Relaxed structures: amorphous C53N27Si20 at 3.070 g/cm³

A learned potential made each cell by melting and quenching, and DFT then relaxed it at 0 K.

A cell of the glass, at a fixed density (C52N26Si20), relaxed in r2SCAN+rVV10:
98
Lattice="9.4302 0 0 0 9.4302 0 0 0 9.4302" pbc="T T T"
Si 6.637 1.436 0.023
N 6.546 9.147 0.104
C 5.352 5.513 0.206
Si 7.956 5.382 0.412
C 1.854 7.481 0.381
C 9.32 2.46 0.5
C 0.384 4.963 0.638
C 5.171 9.247 0.609
C 0.511 1.072 0.735
C 2.599 2.376 0.724
C 2.843 8.42 0.667
C 4.965 1.331 0.885
C 4.116 2.541 0.857
N 6.153 6.055 0.885
N 9.095 8.274 1.24
C 0.444 3.564 1.324
C 0.832 7.432 1.457
C 9.174 0.209 1.604
C 1.946 1.189 1.572
C 1.872 3.283 1.732
C 0.534 5.937 1.818
C 4.975 0.433 2.029
C 4.675 3.35 2.036
C 2.569 9.151 1.981
C 2.55 4.497 2.212
C 8.571 5.756 2.421
C 5.988 3.187 2.547
C 8.846 3.357 2.496
C 3.931 4.448 2.49
C 1.846 5.635 2.47
C 1.642 7.99 2.648
C 8.677 0.696 2.744
C 6.766 1.983 2.676
N 1.832 2.184 2.712
C 6.149 0.756 2.799
C 8.078 4.429 2.751
C 2.505 6.793 2.907
C 3.853 9.331 2.867
C 8.244 2.073 3.066
C 6.641 4.34 3.067
C 4.526 5.528 3.182
C 3.805 6.737 3.331
C 8.003 6.747 3.271
C 5.922 5.484 3.362
C 6.623 6.714 3.524
C 8.712 7.911 3.501
C 6.671 9.089 3.462
C 8.034 9.088 3.503
C 5.946 7.908 3.57
C 4.485 7.991 3.701
C 0.703 7.98 3.758
Si 1.843 2.625 4.385
Si 3.809 0.534 4.627
Si 8.596 2.04 4.959
N 2.973 3.779 5.013
N 2.337 1.178 5.132
N 0.413 3.136 5.167
N 4.277 8.438 5.167
N 4.903 1.674 5.301
Si 0.664 7.287 5.379
N 0.946 5.649 5.497
N 9.21 0.602 5.644
Si 4.161 3.04 5.944
N 7.447 2.393 6.116
Si 2.329 4.935 6.098
N 8.556 7.49 6.123
Si 1.358 0.408 6.219
Si 0.09 4.402 6.277
Si 6.135 1.41 6.417
N 5.435 4.089 6.415
N 1.66 8.21 6.428
N 3.45 6.083 6.473
N 7.959 4.85 6.591
Si 5.26 8.213 6.594
Si 8.267 9.057 6.6
N 6.599 9.272 6.577
N 6.031 6.717 6.782
Si 4.91 5.54 7.015
Si 7.678 6.431 7.035
Si 6.968 3.604 7.22
Si 2.702 7.342 7.411
N 3.455 2.694 7.48
C 1.282 4.259 7.72
N 1.32 1.109 7.836
N 5.904 2.151 8.01
C 4.091 8.329 7.987
Si 1.987 2.645 8.316
N 8.851 9.278 8.281
Si 4.594 3.141 8.616
C 0.465 0.572 8.707
N 4.695 4.93 8.709
N 8.001 6.686 8.701
C 1.827 6.515 8.764
C 1.197 5.27 8.851
N 7.476 3.857 9.012
C 4.051 8.616 9.334
C 8.072 2.606 9.394
Si 7.974 8.214 9.402

A cell of the glass, at a fixed density (C54N28Si20), relaxed in r2SCAN+rVV10:
102
Lattice="9.5346 0 0 0 9.5346 0 0 0 9.5346" pbc="T T T"
C 7.683 0.654 0.107
Si 0.503 4.085 0.147
C 6.278 7.565 0.209
Si 1.388 0.349 0.497
N 1.883 5.144 0.509
C 6.424 0.978 0.552
C 4.87 7.457 0.574
N 1.912 8.251 0.622
N 2.832 1.274 0.778
C 7.381 7.195 1
C 8.56 9.42 1.042
Si 7.594 4.313 1.2
Si 4.9 3.909 1.379
C 8.5 8.012 1.394
N 0.06 0.688 1.538
N 9.127 3.528 1.452
N 7.192 5.96 1.583
C 4.248 8.232 1.572
Si 2.791 5.968 1.777
C 2.757 7.861 1.794
C 6.041 0.577 1.927
N 4.452 5.483 2.002
N 6.375 3.815 2.219
C 4.825 9.31 2.245
C 9.387 7.427 2.348
Si 3.067 1.644 2.406
N 3.91 3.061 2.426
Si 9.458 2.2 2.526
Si 5.979 5.622 2.827
C 2.105 8.398 3.047
C 6.824 0.963 3.066
N 1.56 1.926 3.109
C 9.245 6.185 3.09
C 0.735 8.186 3.241
N 2.39 5.253 3.272
C 4.039 0.282 3.421
N 7.915 1.824 3.378
Si 3.673 4.222 3.663
C 2.796 9.177 3.94
Si 0.906 5.209 3.967
C 8.215 6.074 4.001
N 6.138 7.055 4.042
N 0.274 3.582 4.1
C 7.513 7.316 4.211
C 6.308 0.442 4.288
N 5.178 4.763 4.387
C 0.072 8.741 4.368
C 4.976 0.426 4.527
C 8.189 8.504 4.523
Si 1.561 2.501 4.741
C 7.767 2.404 4.765
N 3.031 3.354 5.007
C 8.728 3.625 5.023
C 7.912 4.96 5.034
C 2.199 0.229 5.168
Si 6.373 3.747 5.17
C 0.757 0.079 5.261
Si 5.173 6.389 5.304
C 7.342 9.532 5.251
N 3.687 7.002 5.422
N 1.062 5.795 5.608
C 4.521 0.347 5.861
C 8.014 1.285 5.857
C 3.177 0.727 6.185
C 9.472 0.911 6.205
Si 2.537 6.321 6.323
C 9.244 3.439 6.431
C 8.254 5.645 6.368
C 0.029 6.307 6.353
C 6.741 8.844 6.36
C 0.651 2.259 6.47
Si 3.765 3.34 6.519
N 5.481 3.298 6.623
C 5.48 9.263 6.701
N 5.904 6.055 6.916
C 7.199 6.559 6.939
C 8.732 4.44 7.201
C 7.524 1.649 7.302
C 3.018 1.797 7.316
N 3.325 4.982 7.302
C 0.36 7.315 7.281
C 7.435 7.993 7.416
N 1.763 7.375 7.457
C 8.939 8.281 7.624
C 9.331 0.193 7.692
C 1.531 1.999 7.733
C 5.243 8.82 7.988
Si 6.342 2.782 8.057
Si 4.813 5.592 8.212
C 1.039 0.679 8.332
C 8.156 0.934 8.275
C 6.362 8.206 8.518
N 4.005 9.119 8.523
N 1.557 3.164 8.642
C 8.562 4.466 8.606
Si 2.739 7.982 8.708
Si 3.868 1.214 8.944
Si 2.794 4.303 8.875
N 7.291 4.024 9.014
N 4.502 4.112 9.226
N 4.016 6.792 9.198
N 5.525 1.75 9.272

A cell of the glass, at a fixed density (C52N26Si20), relaxed in r2SCAN+rVV10:
98
Lattice="9.4302 0 0 0 9.4302 0 0 0 9.4302" pbc="T T T"
Si 6.244 8.485 0.058
C 0.61 0.477 0.195
N 8.258 5.37 0.323
N 1.042 7.174 0.561
Si 8.83 6.967 0.754
C 7.877 2.189 0.923
C 6.526 2.376 0.919
Si 2.154 5.933 0.894
C 2.262 1.97 1.003
C 3.605 2.37 0.964
N 1.269 4.477 1.036
N 6.049 4.866 1.57
C 0.367 0.719 1.743
N 6.307 8.817 1.654
C 8.446 1.306 1.923
C 5.771 1.847 2.018
C 5.528 0.284 2.146
Si 7.556 5.319 2.111
C 1.456 1.802 2.206
C 4.373 2.387 2.203
C 4.961 4.959 2.258
N 8.193 6.982 2.3
Si 0.843 3.675 2.51
N 0.665 8.964 2.547
C 2.931 6.484 2.614
C 4.436 6.22 2.725
C 4.375 3.751 2.768
N 8.743 4.367 2.946
C 2.876 7.988 2.947
C 1.988 9.022 2.935
C 4.577 0.169 3.121
C 7.802 1.105 3.113
C 2.28 1.141 3.329
C 3.831 1.433 3.313
C 6.555 1.727 3.26
Si 8.862 8.09 3.42
C 5.07 7.143 3.502
C 4.163 8.303 3.695
N 1.663 4.05 3.99
N 6.86 5.608 3.987
N 8.173 0.125 4.082
C 4.366 3.642 4.104
Si 8.597 5.336 4.386
Si 2.702 5.409 4.379
C 6.138 6.771 4.45
C 5.938 1.925 4.487
C 4.46 2.239 4.49
C 1.731 1.634 4.65
N 9.259 6.956 4.672
C 1.382 2.953 4.912
C 4.418 4.723 5.072
C 5.934 5.233 5.062
Si 3.658 8.458 5.496
N 1.933 8.704 5.501
C 6.622 1.785 5.638
Si 8.015 0.665 5.698
N 8.283 4.37 5.733
C 1.992 0.725 5.817
C 4.047 1.988 5.825
N 2.079 6.114 5.848
Si 0.972 7.39 5.905
C 3.563 0.694 6.137
Si 6.345 7.384 6.194
Si 0.185 3.407 6.328
C 6.905 4.812 6.267
C 3.872 4.332 6.453
N 7.454 8.693 6.539
N 4.622 7.512 6.606
C 3.811 2.965 6.724
C 9.264 1.657 6.865
C 6.275 2.313 6.912
C 1.313 1.228 7.021
N 7.037 6.037 7.046
C 6.403 3.734 7.161
Si 2.446 5.123 7.259
N 0.537 7.769 7.505
N 0.922 4.33 7.646
Si 8.49 8.481 7.839
Si 3.958 0.46 7.922
C 3.42 2.399 8.029
C 6.108 1.68 8.131
C 2.064 1.802 8.07
C 8.694 1.698 8.228
Si 4.063 7.123 8.252
N 5.615 0.36 8.407
C 6.175 4.047 8.451
N 2.973 5.881 8.731
N 3.175 8.568 8.675
N 8.795 0.456 8.81
Si 6.729 5.808 8.769
Si 1.493 8.385 8.872
C 5.759 2.775 9.13
N 7.736 7.677 9.093
C 4.217 2.656 9.221
C 8.614 2.695 9.163
Si 0.09 4.236 9.171
N 5.454 6.983 9.152
C 1.556 1.586 9.338

A cell of the glass, at a fixed density (C54N28Si20), relaxed in r2SCAN+rVV10:
102
Lattice="9.5346 0 0 0 9.5346 0 0 0 9.5346" pbc="T T T"
N 1.573 1.233 0.118
N 8.601 2.928 0.544
N 1.983 4.543 0.56
Si 5.1 6.975 0.82
Si 4.45 0.106 1.056
Si 8.11 6.418 1.071
Si 7.241 9.184 1.161
Si 3.729 2.777 1.252
Si 5.95 4.495 1.3
N 6.451 6.088 1.319
N 5.661 8.529 1.276
N 8.406 8.024 1.531
N 4.964 1.626 1.583
N 3.661 6.702 1.719
Si 1.796 0.856 1.793
N 4.352 4.23 1.76
Si 2.96 5.182 1.794
N 2.987 9.221 1.789
Si 8.534 3.772 2.017
N 9.033 5.387 2.052
N 7.492 0.966 2.223
N 2.485 2.295 2.329
N 6.88 3.601 2.363
Si 6.243 2.058 2.559
Si 2.857 7.804 2.67
N 0.517 0.304 2.753
Si 9.427 8.265 2.874
N 1.26 7.302 2.978
N 9.453 2.909 3.132
Si 8.841 1.354 3.213
N 2.022 4.777 3.172
Si 0.653 5.733 3.359
Si 1.611 3.151 3.524
C 5.322 7.913 4.123
C 6.029 6.718 4.169
C 7.423 6.719 4.281
C 3.871 7.879 4.259
C 5.971 9.125 4.277
C 5.263 5.537 4.399
C 8.236 7.986 4.362
C 5.168 0.75 4.496
C 5.866 2.009 4.451
C 7.347 9.165 4.499
C 5.885 4.365 4.675
C 8.073 5.539 4.711
N 9.402 5.438 4.788
C 3.853 0.728 4.871
C 7.982 0.873 4.917
C 5.12 3.166 4.859
C 7.192 2.034 5.009
C 7.218 4.409 4.959
C 3.999 5.545 4.994
C 3.384 6.721 5.012
C 3.279 9.001 4.972
C 1.844 2.353 5.078
C 7.743 3.232 5.46
C 3.149 1.807 5.571
C 3.954 3.109 5.562
C 9.187 0.895 5.714
C 8.932 8.074 5.724
C 2.446 8.527 5.939
C 2.564 7.133 6.048
C 0.249 9.252 5.978
C 3.649 4.53 6.061
C 8.706 3.262 6.418
C 1.376 2.447 6.5
C 9.444 2.031 6.623
C 2.359 4.856 6.778
C 7.435 6.259 6.849
C 8.34 7.44 6.794
N 5.652 9.085 6.814
C 1.566 9.316 6.763
C 2.297 1.259 6.885
C 5.811 7.908 6.854
C 6.055 6.612 6.975
C 2.162 6.315 7.08
C 1.595 3.812 7.16
N 4.66 4.664 7.196
C 8.819 4.17 7.53
N 6.151 2.154 7.687
C 8.221 5.416 7.716
C 5.027 5.894 7.733
C 1.174 8.472 7.985
N 8.9 1.639 8.062
C 1.455 7.049 8.079
C 8.646 7.631 8.141
Si 5.814 0.582 8.166
Si 5.032 3.369 8.245
C 0.638 3.949 8.254
C 8.576 0.342 8.489
C 9.395 8.797 8.493
Si 2.956 1.297 8.569
Si 7.513 2.927 8.662
C 8.741 6.35 8.833
N 4.26 0.21 8.889
N 4.638 6.304 8.872
N 7.262 0.157 9.042
N 3.656 2.77 9.043
C 0.701 6.294 9.007
Si 0.433 2.415 9.245
C 1.149 4.954 9.236
N 6.247 3.936 9.278

A cell of the glass, at a fixed density (C52N26Si20), relaxed in r2SCAN+rVV10:
98
Lattice="9.4302 0 0 0 9.4302 0 0 0 9.4302" pbc="T T T"
N 6.146 3.149 0.329
C 8.911 1.698 0.411
C 0.16 7.636 0.563
N 3.201 3.647 0.708
Si 7.556 4.036 0.743
C 0.03 0.514 0.787
N 4.75 1.273 0.815
Si 3.604 0.052 0.911
N 6.07 6.253 0.974
Si 4.665 2.915 1.224
C 9.054 2.961 1.183
Si 1.38 3.871 1.246
Si 4.298 6.578 1.213
Si 6.313 8.128 1.401
N 4.569 8.206 1.482
C 6.903 5.406 1.836
N 2.303 0.685 1.908
C 0.904 0.11 2.025
C 0.556 7.947 1.991
N 0.667 5.116 2.378
N 3.314 5.986 2.457
C 8.65 3.097 2.626
N 1.827 2.9 2.782
Si 1.623 6.532 2.775
C 2.438 1.774 2.87
N 4.701 3.316 2.911
C 7.42 6.036 2.892
C 7.367 7.52 2.915
C 7.53 0.902 3.024
C 8.769 8.034 3.175
N 0.501 0.566 3.348
C 7.713 2.336 3.259
C 9.202 4.336 3.31
C 6.343 0.255 3.402
Si 4.056 4.819 3.529
C 8.632 0.092 3.603
C 5.224 1.006 3.65
C 6.302 8.278 3.687
C 5.395 2.486 3.908
C 4.045 0.383 4.026
C 8.115 5.248 3.978
C 2.954 1.357 4.188
Si 1.22 3.733 4.337
N 1.389 7.267 4.342
C 5.189 7.76 4.345
C 6.839 2.894 4.358
C 5.597 5.325 4.393
C 9.326 7.417 4.506
C 4.017 8.507 4.48
N 2.679 4.704 4.589
C 6.8 4.449 4.742
Si 1.267 0.88 4.872
C 8.803 6.112 4.928
C 5.493 6.532 5.075
C 8.42 0.075 5.154
C 4.775 2.361 5.239
N 3.434 2.291 5.253
N 0.727 2.409 5.344
Si 2.531 7.962 5.393
C 8.902 8.309 5.611
C 7.077 2.21 5.814
C 7.918 0.983 6.115
C 6.975 4.533 6.245
Si 2.52 5.26 6.176
C 9.381 5.767 6.187
N 1.9 9.352 6.191
C 5.666 1.993 6.258
N 0.82 4.64 6.262
C 5.85 6.679 6.439
N 2.877 6.852 6.63
C 7.476 3.358 6.738
Si 3.06 2.691 6.929
Si 0.432 3.046 6.959
C 6.467 5.598 7.028
C 9.028 7.962 6.968
C 0.029 6.66 7.242
N 3.398 4.286 7.261
C 5.464 7.84 7.335
C 8.314 0.744 7.484
C 5.274 1.466 7.473
Si 2.416 0.576 7.713
N 3.927 1.481 7.666
N 1.643 2.142 7.776
C 8.266 3.062 7.868
C 8.908 8.974 7.925
Si 3.733 7.53 7.976
C 6.417 8 8.357
C 8.09 1.74 8.56
Si 6.824 6.206 8.679
N 2.876 8.817 8.848
Si 3.001 4.746 8.883
Si 0.201 6.087 8.998
Si 6.162 1.385 9.143
N 3.763 6.244 9.091
N 1.352 4.888 9.21
N 8.141 5.303 9.178
C 9.294 8.809 9.335
N 6.507 8.977 9.316
